Relaxed structures from a DFT study of Al on Mg's site next to interstitial H in MgO (Fm-3m)

They can include metastable forms and reference structures, such as a clean host or a free molecule. Learned potentials proposed many of the starting structures, and made any amorphous part.

A periodic cell (AlHMg79O80, charge +2), relaxed in HSE06:
161
Lattice="4.2019 8.4039 -8.4039 8.4039 8.4039 4.2019 8.4039 -8.4039 4.2019" pbc="T T T"
O 8.403 4.202 -6.294
Mg 4.203 6.297 -6.304
O 6.303 6.295 -6.305
Mg 8.402 6.3 -6.295
Mg 6.298 8.37 -6.33
O 8.397 8.419 -6.286
O 8.407 12.598 -6.289
O 8.409 2.101 -4.203
Mg 10.504 2.101 -4.197
O 12.611 2.103 -4.195
Mg 4.201 4.2 -4.201
O 6.301 4.199 -4.201
Mg 8.404 4.196 -4.199
O 10.511 4.202 -4.194
Mg 12.604 4.203 -4.201
O 4.193 6.293 -4.203
Mg 6.298 6.284 -4.203
O 8.406 6.31 -4.185
Mg 10.508 6.302 -4.197
O 12.608 6.3 -4.193
O 6.299 8.361 -4.203
Mg 8.41 8.38 -4.211
O 10.492 8.417 -4.193
Mg 10.527 10.498 -4.212
O 12.597 10.502 -4.189
O 10.545 12.609 -4.205
O 8.356 10.552 -4.086
Mg 14.715 4.194 -2.17
Mg 6.3 0.016 -2.094
O 8.4 -0.001 -2.103
Mg 10.501 0.002 -2.101
O 12.605 -0.004 -2.097
O 2.082 2.102 -2.12
Mg 4.199 2.102 -2.108
O 6.297 2.101 -2.104
Mg 8.401 2.101 -2.101
O 10.508 2.1 -2.095
Mg 12.592 2.096 -2.109
O 14.715 2.097 -2.085
O 4.198 4.2 -2.107
Mg 6.302 4.196 -2.104
O 8.404 4.197 -2.1
Mg 10.499 4.198 -2.104
O 12.627 4.198 -2.075
O 6.314 6.31 -2.1
Mg 8.401 6.271 -2.102
O 10.493 6.315 -2.097
Mg 12.608 6.302 -2.097
O 14.712 6.283 -2.078
Mg 6.29 8.379 -2.094
Mg 10.507 8.401 -2.103
O 12.595 8.416 -2.099
Mg 14.711 8.41 -2.105
O 8.387 8.558 -2.116
Al 8.39 10.517 -2.114
O 10.349 10.52 -2.117
Mg 12.636 10.506 -2.103
O 14.714 10.504 -2.105
Mg 16.809 10.505 -2.095
Mg 10.526 12.616 -2.094
O 12.596 12.591 -2.101
Mg 14.706 12.604 -2.095
Mg 14.64 1.915 -0.064
Mg 16.992 4.268 -0.065
Mg 6.297 -2.072 0.034
O 8.395 -2.116 -0.014
Mg 10.499 -2.105 0.002
Mg 0.002 0.003 -0.001
O 2.101 0.002 -0.005
Mg 4.199 0.003 -0.004
O 6.298 0.003 0.005
Mg 8.4 0.003 0.002
O 10.499 -0.006 0
Mg 12.575 -0.035 -0.003
Mg 2.101 2.093 -0.013
O 4.195 2.103 -0.003
Mg 6.301 2.101 -0.005
O 8.397 2.098 0.003
Mg 10.488 2.09 0
O 12.619 2.096 0.011
Mg 4.21 4.202 -0.016
O 6.303 4.202 -0.003
Mg 8.404 4.198 -0.006
O 10.498 4.2 0.002
Mg 12.534 4.194 0.009
O 14.715 4.194 0.009
Mg 6.303 6.303 -0.003
O 8.402 6.319 -0.019
Mg 10.498 6.309 -0.002
O 12.626 6.284 0.004
O 16.811 6.29 0.007
Mg 18.941 6.332 -0.005
Mg 14.715 6.376 0.008
Mg 8.401 8.403 -0.001
O 10.496 8.412 -0.014
Mg 12.6 8.412 -0.002
O 14.708 8.412 0
Mg 16.817 8.419 -0.001
O 18.913 8.406 -0.001
Mg 10.505 10.508 -0.001
O 12.588 10.506 -0.021
Mg 14.71 10.509 0
H 15.273 3.635 0.565
Mg 6.3 -4.198 2.12
O 8.404 -4.214 2.095
Mg 10.506 -4.201 2.099
O 6.302 -2.095 2.113
Mg 8.404 -2.099 2.108
O 10.501 -2.102 2.099
Mg 12.602 -2.107 2.1
Mg 6.303 0.003 2.106
O 8.399 -0.001 2.104
Mg 10.498 -0.003 2.103
O 12.618 0.013 2.097
Mg 4.202 2.1 2.076
O 6.285 2.106 2.117
Mg 8.404 2.098 2.1
O 10.503 2.1 2.101
Mg 12.58 2.098 2.103
O 14.82 2.147 2.055
O 16.76 4.088 2.054
Mg 6.334 4.206 2.072
O 8.407 4.203 2.095
Mg 10.492 4.202 2.106
O 12.619 4.194 2.104
O 6.306 6.305 2.098
Mg 8.408 6.309 2.094
O 10.505 6.304 2.093
Mg 12.592 6.318 2.103
O 14.713 6.29 2.104
Mg 16.807 6.329 2.102
O 18.892 6.287 2.096
O 8.403 8.423 2.083
Mg 10.503 8.406 2.095
O 12.604 8.405 2.094
Mg 14.64 4.268 2.285
O 16.791 2.116 4.047
O 10.508 -4.206 4.196
Mg 10.505 -2.097 4.196
O 12.606 -2.102 4.2
Mg 8.406 -0.004 4.203
O 10.506 -0.002 4.205
Mg 12.603 -0.001 4.201
O 14.71 0.013 4.188
Mg 10.504 2.097 4.202
O 12.621 2.105 4.187
Mg 14.695 2.094 4.225
Mg 8.418 4.205 4.198
O 10.504 4.199 4.202
Mg 12.578 4.206 4.235
O 14.704 4.205 4.244
Mg 16.812 4.213 4.226
O 18.891 4.196 4.188
O 8.41 6.309 4.199
Mg 10.504 6.303 4.198
O 12.607 6.304 4.204
Mg 12.61 -2.087 6.289
O 12.609 0 6.302
Mg 14.708 0.002 6.301
O 14.722 2.101 6.296
Mg 16.805 2.103 6.331

A periodic cell (AlHMg79O80), relaxed in HSE06:
161
Lattice="4.2019 8.4039 -8.4039 8.4039 8.4039 4.2019 8.4039 -8.4039 4.2019" pbc="T T T"
O 8.399 4.203 -6.302
Mg 4.22 6.324 -6.295
O 6.327 6.313 -6.278
Mg 8.405 6.305 -6.297
Mg 6.318 8.423 -6.292
Mg 8.42 10.52 -6.293
Al 12.636 0.069 -4.175
O 8.411 2.094 -4.203
Mg 10.494 2.112 -4.201
Mg 4.2 4.203 -4.211
O 6.3 4.2 -4.204
Mg 8.399 4.203 -4.202
O 10.52 4.194 -4.204
O 4.204 6.313 -4.215
Mg 6.307 6.302 -4.199
O 8.409 6.299 -4.196
Mg 10.504 6.305 -4.2
O 6.289 8.399 -4.205
Mg 8.395 8.395 -4.198
O 10.5 8.389 -4.2
O 8.362 10.459 -4.195
Mg 10.473 10.463 -4.187
O 12.604 10.472 -4.201
O 10.349 12.436 -4.081
O 12.76 15.097 -4.05
O 12.616 0.081 -2.158
Mg 6.303 0 -2.102
O 8.418 -0.011 -2.127
Mg 10.51 0.003 -2.104
O 2.102 2.111 -2.1
Mg 4.207 2.109 -2.103
O 6.303 2.099 -2.108
Mg 8.405 2.093 -2.108
O 10.512 2.106 -2.113
Mg 12.613 2.13 -2.076
O 14.713 2.119 -2.099
O 4.203 4.205 -2.107
Mg 6.303 4.201 -2.099
O 8.407 4.201 -2.109
Mg 10.509 4.204 -2.102
O 12.616 4.199 -2.12
Mg 14.72 4.209 -2.098
O 6.304 6.303 -2.103
Mg 8.403 6.301 -2.093
O 10.506 6.301 -2.098
Mg 12.606 6.306 -2.096
O 14.705 6.305 -2.099
O 8.399 8.394 -2.095
Mg 10.5 8.393 -2.089
O 12.603 8.396 -2.093
Mg 14.701 8.407 -2.1
O 16.792 8.433 -2.089
Mg 8.398 10.498 -2.097
O 10.499 10.463 -2.063
Mg 12.596 10.494 -2.098
O 14.697 10.51 -2.101
Mg 16.797 10.511 -2.103
Mg 10.483 12.581 -2.096
O 12.6 12.616 -2.126
Mg 14.697 12.611 -2.106
Mg 6.301 -2.099 -0.003
O 8.406 -2.103 -0.004
Mg 10.507 -2.105 -0.012
Mg 4.216 0.018 0.003
O 6.304 -0.005 -0.006
Mg 8.408 -0.012 -0.018
O 10.521 -0.008 -0.018
Mg 12.609 0.01 0.008
O 2.05 0.082 0.007
Mg 2.136 2.132 0.004
O 4.211 2.108 -0.002
Mg 6.314 2.11 0.007
O 8.411 2.053 -0.047
Mg 10.506 2.099 -0.005
O 12.612 2.103 0
Mg 14.706 2.099 0.005
Mg 4.224 4.212 0.011
O 6.309 4.204 -0.003
Mg 8.416 4.179 -0.022
O 10.539 4.199 -0.033
Mg 12.61 4.207 0.002
O 14.702 4.207 0.004
Mg 16.787 4.18 0.014
Mg 6.294 6.31 -0.005
O 8.404 6.314 0.019
Mg 10.496 6.294 0.014
O 12.604 6.305 0.005
Mg 14.709 6.305 0.003
O 16.822 6.314 -0.001
Mg 18.954 6.271 -0.021
Mg 8.399 8.397 -0.001
O 10.491 8.396 0.025
Mg 12.602 8.401 0.005
O 14.701 8.404 0.003
Mg 16.799 8.397 -0.005
O 19.038 8.43 0.004
Mg 10.504 10.499 0.006
O 12.604 10.504 0.001
Mg 14.702 10.505 -0.002
O 10.503 12.604 -0.002
O 8.524 4.032 1.944
O 6.198 6.418 1.997
Mg 6.296 -4.199 2.099
O 8.403 -4.21 2.114
Mg 10.513 -4.198 2.096
O 6.302 -2.103 2.1
Mg 8.405 -2.099 2.095
O 10.502 -2.105 2.09
Mg 12.605 -2.102 2.097
O 4.199 0.001 2.092
Mg 6.304 -0.001 2.097
O 8.409 -0.016 2.092
Mg 10.514 -0.01 2.097
O 12.613 -0.006 2.1
Mg 14.706 0.002 2.103
O 6.306 2.085 2.101
Mg 8.418 2.059 2.067
O 10.538 2.061 2.096
Mg 12.607 2.096 2.104
O 14.699 2.102 2.105
Mg 10.509 4.178 2.082
O 12.602 4.204 2.106
Mg 14.699 4.203 2.11
O 16.773 4.197 2.136
Mg 8.385 6.272 2.149
O 10.495 6.306 2.118
Mg 12.599 6.303 2.104
O 14.702 6.307 2.102
Mg 16.816 6.293 2.089
O 18.923 6.304 2.087
Mg 10.508 8.409 2.108
O 12.597 8.408 2.111
Mg 6.366 4.234 2.161
O 8.411 8.431 2.231
H 7.484 5.266 3.282
O 8.414 -6.411 4.207
Mg 8.409 -4.178 4.201
O 10.496 -4.205 4.199
O 8.404 -2.101 4.2
Mg 10.507 -2.098 4.197
O 12.581 -2.098 4.178
Mg 8.403 -0.007 4.202
O 10.504 -0.006 4.204
Mg 12.605 -0.001 4.203
O 14.715 0.028 4.193
Mg 10.503 2.09 4.195
O 12.6 2.106 4.206
Mg 14.7 2.107 4.201
O 16.803 2.09 4.22
Mg 8.379 4.105 4.18
O 10.477 4.213 4.2
Mg 12.593 4.205 4.203
O 14.695 4.206 4.212
Mg 16.8 4.202 4.203
Mg 10.515 6.325 4.22
O 12.594 6.319 4.205
O 12.608 -4.197 6.305
Mg 12.601 -2.093 6.294
Mg 14.692 0.016 6.29
O 14.708 2.108 6.309
Mg 16.81 2.113 6.293

A periodic cell (AlHMg79O80, charge +2), relaxed in DD-r2SCAN (33.3% exact exchange):
161
Lattice="4.1658 8.3316 -8.3316 8.3316 8.3316 4.1658 8.3316 -8.3316 4.1658" pbc="T T T"
O 6.249 6.241 -6.251
Mg 6.244 8.299 -6.274
O 8.331 4.166 -6.239
Mg 4.167 6.243 -6.25
Mg 8.33 6.246 -6.241
O 8.325 8.346 -6.233
O 8.333 12.49 -6.234
O 8.337 2.083 -4.166
Mg 10.414 2.084 -4.161
O 12.502 2.085 -4.159
Mg 4.165 4.164 -4.164
O 6.246 4.163 -4.165
Mg 8.331 4.161 -4.162
O 10.42 4.166 -4.158
Mg 12.495 4.167 -4.165
O 4.157 6.239 -4.167
Mg 6.244 6.23 -4.167
Mg 10.417 6.248 -4.161
O 12.499 6.246 -4.157
O 6.245 8.291 -4.166
Mg 8.337 8.308 -4.175
O 10.402 8.345 -4.157
Mg 10.437 10.408 -4.176
O 12.489 10.412 -4.153
O 10.453 12.5 -4.168
O 8.333 6.256 -4.149
O 8.285 10.459 -4.052
Mg 14.587 4.159 -2.151
Mg 6.246 0.016 -2.076
O 8.328 -0.001 -2.084
Mg 10.411 0.002 -2.083
O 12.497 -0.003 -2.079
O 2.065 2.084 -2.101
Mg 4.163 2.085 -2.089
O 6.243 2.083 -2.086
Mg 8.329 2.083 -2.083
O 10.417 2.083 -2.076
Mg 12.484 2.078 -2.091
O 14.588 2.08 -2.066
O 4.162 4.164 -2.088
Mg 6.248 4.16 -2.085
O 8.331 4.163 -2.082
Mg 10.408 4.162 -2.085
O 12.519 4.162 -2.057
Mg 8.329 6.221 -2.084
Mg 12.499 6.248 -2.079
O 14.585 6.229 -2.06
O 6.259 6.256 -2.082
O 10.403 6.26 -2.079
Mg 6.235 8.307 -2.076
Mg 10.418 8.328 -2.085
O 12.486 8.343 -2.081
Mg 14.583 8.338 -2.086
O 8.316 8.481 -2.097
Al 8.32 10.425 -2.093
O 10.263 10.429 -2.098
Mg 12.524 10.416 -2.085
O 14.586 10.414 -2.086
Mg 16.664 10.415 -2.077
Mg 10.436 12.509 -2.076
O 12.487 12.483 -2.083
Mg 14.579 12.495 -2.077
Mg 14.515 1.902 -0.062
Mg 16.841 4.231 -0.064
Mg 6.243 -2.055 0.033
O 8.323 -2.097 -0.013
Mg 10.409 -2.086 0.002
Mg 0.002 0.003 -0.001
O 2.083 0.002 -0.005
Mg 4.163 0.003 -0.003
O 6.244 0.003 0.005
Mg 8.328 0.003 0.002
O 10.409 -0.006 0
Mg 12.468 -0.034 -0.003
Mg 2.082 2.076 -0.012
O 4.159 2.085 -0.002
Mg 6.247 2.083 -0.005
O 8.325 2.081 0.003
Mg 10.398 2.073 0
O 12.51 2.079 0.011
Mg 4.174 4.166 -0.015
O 6.248 4.167 -0.002
Mg 8.331 4.162 -0.006
O 10.408 4.164 0.002
Mg 12.427 4.158 0.008
O 14.59 4.156 0.011
Mg 6.248 6.249 -0.003
O 12.517 6.23 0.004
O 16.666 6.235 0.007
O 8.329 6.265 -0.018
Mg 10.408 6.254 -0.001
Mg 14.587 6.32 0.008
Mg 18.777 6.277 -0.004
Mg 8.328 8.329 0.001
O 10.406 8.34 -0.013
Mg 12.492 8.339 -0.001
O 14.581 8.339 0.001
Mg 16.672 8.347 0
O 18.75 8.334 0
Mg 10.416 10.417 0.001
O 12.48 10.415 -0.02
Mg 14.583 10.419 0
H 15.142 3.603 0.563
O 14.692 2.127 2.039
O 16.616 4.053 2.038
Mg 6.245 -4.162 2.102
O 8.332 -4.177 2.077
Mg 10.416 -4.164 2.081
O 6.247 -2.077 2.095
Mg 8.331 -2.081 2.09
O 10.411 -2.083 2.081
Mg 12.494 -2.089 2.082
Mg 6.249 0.003 2.087
O 8.327 -0.001 2.086
Mg 10.408 -0.003 2.085
O 12.509 0.013 2.079
Mg 4.166 2.082 2.06
O 6.231 2.088 2.099
Mg 8.332 2.08 2.082
O 10.413 2.083 2.084
Mg 12.473 2.08 2.085
Mg 6.279 4.17 2.055
O 8.334 4.167 2.078
Mg 10.402 4.166 2.088
O 12.511 4.158 2.086
O 10.415 6.25 2.076
O 14.586 6.236 2.086
O 18.73 6.234 2.078
O 6.251 6.25 2.081
Mg 8.335 6.254 2.077
Mg 12.484 6.263 2.086
Mg 16.663 6.273 2.085
O 8.331 8.349 2.066
Mg 10.412 8.333 2.078
O 12.495 8.333 2.076
Mg 14.515 4.231 2.263
O 16.647 2.097 4.015
O 10.417 -4.17 4.16
Mg 10.415 -2.079 4.16
O 12.497 -2.084 4.165
Mg 8.333 -0.004 4.166
O 10.416 -0.002 4.169
Mg 12.494 -0.001 4.166
O 14.583 0.013 4.152
Mg 10.414 2.08 4.166
O 12.512 2.087 4.152
Mg 14.567 2.077 4.189
Mg 8.345 4.169 4.162
O 10.414 4.163 4.166
Mg 12.47 4.17 4.199
O 14.578 4.168 4.206
Mg 16.667 4.178 4.19
O 18.729 4.16 4.152
Mg 10.413 6.248 4.162
O 12.499 6.25 4.168
O 8.337 6.255 4.163
Mg 12.502 -2.069 6.236
O 12.5 0 6.248
Mg 14.581 0.002 6.248
O 14.595 2.083 6.242
Mg 16.661 2.085 6.273

A periodic cell (AlHMg79O80), relaxed in DD-r2SCAN (33.3% exact exchange):
161
Lattice="4.1658 8.3316 -8.3316 8.3316 8.3316 4.1658 8.3316 -8.3316 4.1658" pbc="T T T"
O 8.328 4.169 -6.246
Mg 4.184 6.271 -6.238
O 6.274 6.262 -6.223
Mg 8.334 6.253 -6.241
Mg 6.265 8.352 -6.236
Mg 8.349 10.431 -6.237
O 8.34 2.078 -4.166
Mg 10.404 2.096 -4.164
O 2.082 4.166 -4.165
Mg 4.165 4.168 -4.173
O 6.246 4.166 -4.167
Mg 8.328 4.169 -4.165
O 10.43 4.16 -4.167
Mg 6.254 6.249 -4.161
O 8.338 6.246 -4.159
O 4.169 6.261 -4.177
Mg 10.415 6.252 -4.162
O 6.237 8.329 -4.168
Mg 8.324 8.324 -4.161
O 10.411 8.318 -4.163
O 8.292 10.372 -4.158
O 12.496 10.385 -4.164
Al 12.528 0.068 -4.138
Mg 10.384 10.375 -4.15
O 10.262 12.332 -4.043
O 12.651 14.964 -4.015
Mg 6.251 0.002 -2.083
O 8.347 -0.008 -2.107
Mg 10.42 0.004 -2.084
O 12.508 0.08 -2.139
O 2.084 2.094 -2.08
Mg 4.172 2.092 -2.083
O 6.25 2.083 -2.088
Mg 8.334 2.076 -2.089
O 10.422 2.089 -2.094
Mg 12.506 2.113 -2.057
O 14.587 2.102 -2.08
O 4.168 4.17 -2.088
Mg 6.25 4.167 -2.079
O 8.336 4.166 -2.09
Mg 10.42 4.17 -2.083
O 12.508 4.165 -2.1
Mg 14.594 4.175 -2.078
O 16.666 4.173 -2.08
Mg 8.332 6.249 -2.074
O 10.416 6.248 -2.079
O 6.251 6.251 -2.084
Mg 12.499 6.253 -2.077
O 14.579 6.253 -2.08
O 8.328 8.324 -2.075
Mg 10.411 8.322 -2.069
O 12.495 8.326 -2.075
Mg 14.576 8.337 -2.081
O 16.648 8.363 -2.071
Mg 8.327 10.409 -2.077
Mg 12.488 10.407 -2.08
O 14.571 10.422 -2.082
Mg 16.653 10.423 -2.084
Mg 10.394 12.475 -2.076
O 12.492 12.51 -2.106
Mg 14.571 12.505 -2.088
O 10.41 10.376 -2.045
Mg 6.248 -2.079 -0.002
O 8.334 -2.084 -0.003
Mg 10.417 -2.085 -0.01
Mg 4.18 0.019 0.004
O 6.251 -0.003 -0.005
Mg 8.337 -0.01 -0.016
O 10.431 -0.007 -0.016
Mg 12.501 0.011 0.008
O 2.033 0.082 0.008
O 8.34 2.038 -0.045
Mg 2.118 2.116 0.005
O 4.175 2.091 0
Mg 6.261 2.094 0.008
Mg 10.416 2.082 -0.004
O 12.505 2.086 0.001
Mg 14.581 2.083 0.006
Mg 8.345 4.145 -0.021
Mg 16.643 4.146 0.015
Mg 4.188 4.178 0.012
O 6.256 4.17 -0.002
O 10.449 4.165 -0.031
Mg 12.503 4.173 0.002
O 14.576 4.172 0.005
Mg 10.407 6.242 0.015
Mg 18.792 6.216 -0.022
Mg 6.24 6.258 -0.005
O 8.333 6.26 0.019
O 12.497 6.253 0.006
Mg 14.584 6.253 0.004
O 16.678 6.261 0
Mg 8.327 8.326 0.003
O 10.402 8.325 0.026
Mg 12.495 8.331 0.006
O 14.577 8.334 0.004
Mg 16.659 8.326 -0.005
O 18.873 8.359 0.004
Mg 10.414 10.41 0.007
O 12.497 10.416 0.002
Mg 14.577 10.416 -0.001
O 8.454 4.001 1.929
O 6.144 6.367 1.979
Mg 6.243 -4.161 2.082
O 8.332 -4.172 2.096
Mg 10.423 -4.16 2.079
O 6.249 -2.084 2.084
Mg 8.334 -2.08 2.078
O 10.412 -2.085 2.073
Mg 12.498 -2.081 2.08
O 4.165 0.003 2.076
Mg 6.251 0.001 2.081
O 8.338 -0.014 2.075
Mg 10.424 -0.008 2.08
O 12.505 -0.004 2.082
Mg 14.581 0.004 2.086
Mg 8.346 2.043 2.051
O 10.448 2.046 2.079
O 6.253 2.07 2.084
Mg 12.5 2.079 2.086
O 14.574 2.086 2.088
Mg 10.421 4.145 2.065
Mg 6.312 4.201 2.144
O 12.496 4.17 2.089
Mg 14.574 4.169 2.092
O 16.63 4.162 2.118
Mg 8.311 6.216 2.131
Mg 16.672 6.24 2.072
O 10.406 6.254 2.101
Mg 12.492 6.251 2.087
O 14.577 6.254 2.085
O 18.761 6.252 2.071
Mg 10.419 8.337 2.09
O 12.49 8.337 2.094
O 8.339 8.36 2.211
H 7.414 5.223 3.249
O 12.474 -2.077 4.143
Mg 8.305 4.077 4.142
O 8.342 -6.352 4.172
O 10.407 -4.167 4.164
Mg 8.338 -4.143 4.166
O 8.333 -2.082 4.165
Mg 10.416 -2.078 4.162
Mg 8.331 -0.005 4.167
O 10.414 -0.003 4.169
Mg 12.497 0.002 4.168
O 14.588 0.03 4.157
Mg 10.412 2.075 4.16
O 12.492 2.091 4.171
Mg 14.574 2.091 4.165
O 16.66 2.074 4.185
O 10.389 4.179 4.164
Mg 12.485 4.171 4.167
O 14.57 4.172 4.177
Mg 16.657 4.168 4.169
Mg 10.427 6.272 4.185
O 12.488 6.266 4.17
Mg 12.492 -2.073 6.24
Mg 14.565 0.019 6.236
Mg 16.666 2.097 6.24
O 14.582 2.092 6.256

A periodic cell (AlHMg79O80, charge +2), relaxed in r2SCAN:
161
Lattice="4.2038 8.4076 -8.4076 8.4076 8.4076 4.2038 8.4076 -8.4076 4.2038" pbc="T T T"
O 8.407 4.204 -6.296
Mg 4.205 6.3 -6.307
O 6.306 6.298 -6.308
Mg 8.406 6.303 -6.298
Mg 6.301 8.375 -6.332
O 8.401 8.422 -6.289
O 8.41 12.604 -6.291
O 8.413 2.102 -4.204
Mg 10.509 2.103 -4.199
O 12.616 2.104 -4.197
Mg 4.203 4.202 -4.202
O 6.303 4.201 -4.203
Mg 8.407 4.198 -4.2
O 10.516 4.204 -4.195
Mg 12.609 4.205 -4.203
O 4.195 6.296 -4.205
Mg 6.301 6.287 -4.205
O 8.409 6.313 -4.187
Mg 10.512 6.305 -4.199
O 12.613 6.303 -4.195
O 6.302 8.366 -4.204
Mg 8.413 8.383 -4.213
O 10.497 8.421 -4.195
Mg 10.532 10.503 -4.214
O 12.603 10.507 -4.191
O 10.549 12.614 -4.206
O 8.361 10.555 -4.09
Mg 14.721 4.197 -2.171
Mg 6.303 0.016 -2.095
O 8.404 -0.001 -2.103
Mg 10.506 0.002 -2.102
O 12.611 -0.004 -2.098
O 2.084 2.103 -2.121
Mg 4.201 2.103 -2.108
O 6.3 2.102 -2.105
Mg 8.405 2.102 -2.102
O 10.512 2.102 -2.095
Mg 12.598 2.097 -2.11
O 14.721 2.099 -2.085
O 4.2 4.202 -2.107
Mg 6.305 4.198 -2.104
O 8.408 4.2 -2.101
Mg 10.504 4.2 -2.104
O 12.633 4.2 -2.076
O 6.316 6.313 -2.101
Mg 8.405 6.276 -2.103
O 10.498 6.317 -2.098
Mg 12.613 6.305 -2.098
O 14.719 6.286 -2.079
Mg 6.292 8.382 -2.095
Mg 10.513 8.404 -2.104
O 12.6 8.419 -2.1
Mg 14.717 8.414 -2.105
O 8.392 8.559 -2.116
Al 8.395 10.52 -2.113
O 10.357 10.524 -2.117
Mg 12.64 10.511 -2.104
O 14.719 10.509 -2.105
Mg 16.816 10.51 -2.096
Mg 10.531 12.623 -2.095
O 12.601 12.597 -2.102
Mg 14.713 12.609 -2.096
Mg 14.647 1.919 -0.063
Mg 16.996 4.269 -0.065
Mg 6.3 -2.073 0.034
O 8.399 -2.116 -0.013
Mg 10.504 -2.105 0.002
Mg 0.002 0.003 -0.001
O 2.102 0.002 -0.005
Mg 4.201 0.003 -0.003
O 6.301 0.003 0.005
Mg 8.404 0.003 0.002
O 10.504 -0.006 0.001
Mg 12.581 -0.034 -0.002
Mg 2.101 2.094 -0.012
O 4.197 2.104 -0.003
Mg 6.304 2.102 -0.005
O 8.401 2.099 0.003
Mg 10.492 2.091 0
O 12.624 2.098 0.011
Mg 4.212 4.204 -0.016
O 6.305 4.204 -0.002
Mg 8.407 4.2 -0.006
O 10.503 4.202 0.002
Mg 12.54 4.196 0.009
O 14.718 4.199 0.007
Mg 6.305 6.306 -0.003
O 8.406 6.322 -0.018
Mg 10.503 6.311 -0.001
O 12.631 6.287 0.004
O 16.818 6.292 0.008
Mg 18.949 6.334 -0.005
Mg 14.721 6.378 0.008
Mg 8.404 8.406 0.001
O 10.501 8.416 -0.013
Mg 12.606 8.415 -0.001
O 14.714 8.416 0.001
Mg 16.824 8.423 0
O 18.921 8.41 0
Mg 10.511 10.512 0.001
O 12.594 10.511 -0.02
Mg 14.717 10.514 0.001
H 15.278 3.638 0.566
Mg 6.302 -4.2 2.121
O 8.408 -4.216 2.096
Mg 10.511 -4.202 2.1
O 6.304 -2.096 2.114
Mg 8.407 -2.1 2.109
O 10.506 -2.103 2.1
Mg 12.608 -2.108 2.101
Mg 6.306 0.003 2.107
O 8.403 -0.001 2.105
Mg 10.503 -0.003 2.104
O 12.623 0.012 2.098
Mg 4.204 2.101 2.078
O 6.288 2.107 2.118
Mg 8.408 2.099 2.101
O 10.508 2.102 2.103
Mg 12.586 2.099 2.104
O 14.825 2.147 2.057
O 16.768 4.091 2.057
Mg 6.337 4.208 2.073
O 8.411 4.205 2.096
Mg 10.496 4.204 2.107
O 12.625 4.196 2.105
O 6.308 6.308 2.1
Mg 8.411 6.311 2.096
O 10.51 6.307 2.095
Mg 12.598 6.32 2.105
O 14.72 6.293 2.105
Mg 16.815 6.331 2.104
O 18.901 6.291 2.097
O 8.407 8.426 2.085
Mg 10.507 8.409 2.096
O 12.609 8.409 2.095
Mg 14.647 4.27 2.284
O 16.799 2.117 4.052
O 10.512 -4.208 4.198
Mg 10.51 -2.098 4.198
O 12.611 -2.103 4.203
Mg 8.409 -0.004 4.204
O 10.511 -0.002 4.207
Mg 12.609 -0.001 4.204
O 14.716 0.013 4.19
Mg 10.509 2.099 4.204
O 12.626 2.106 4.19
Mg 14.7 2.096 4.228
Mg 8.421 4.207 4.2
O 10.509 4.201 4.204
Mg 12.584 4.208 4.237
O 14.71 4.206 4.245
Mg 16.819 4.216 4.228
O 18.9 4.198 4.19
O 8.413 6.312 4.201
Mg 10.508 6.305 4.2
O 12.613 6.307 4.206
Mg 12.616 -2.088 6.293
O 12.614 0 6.305
Mg 14.714 0.002 6.304
O 14.728 2.102 6.299
Mg 16.813 2.104 6.332
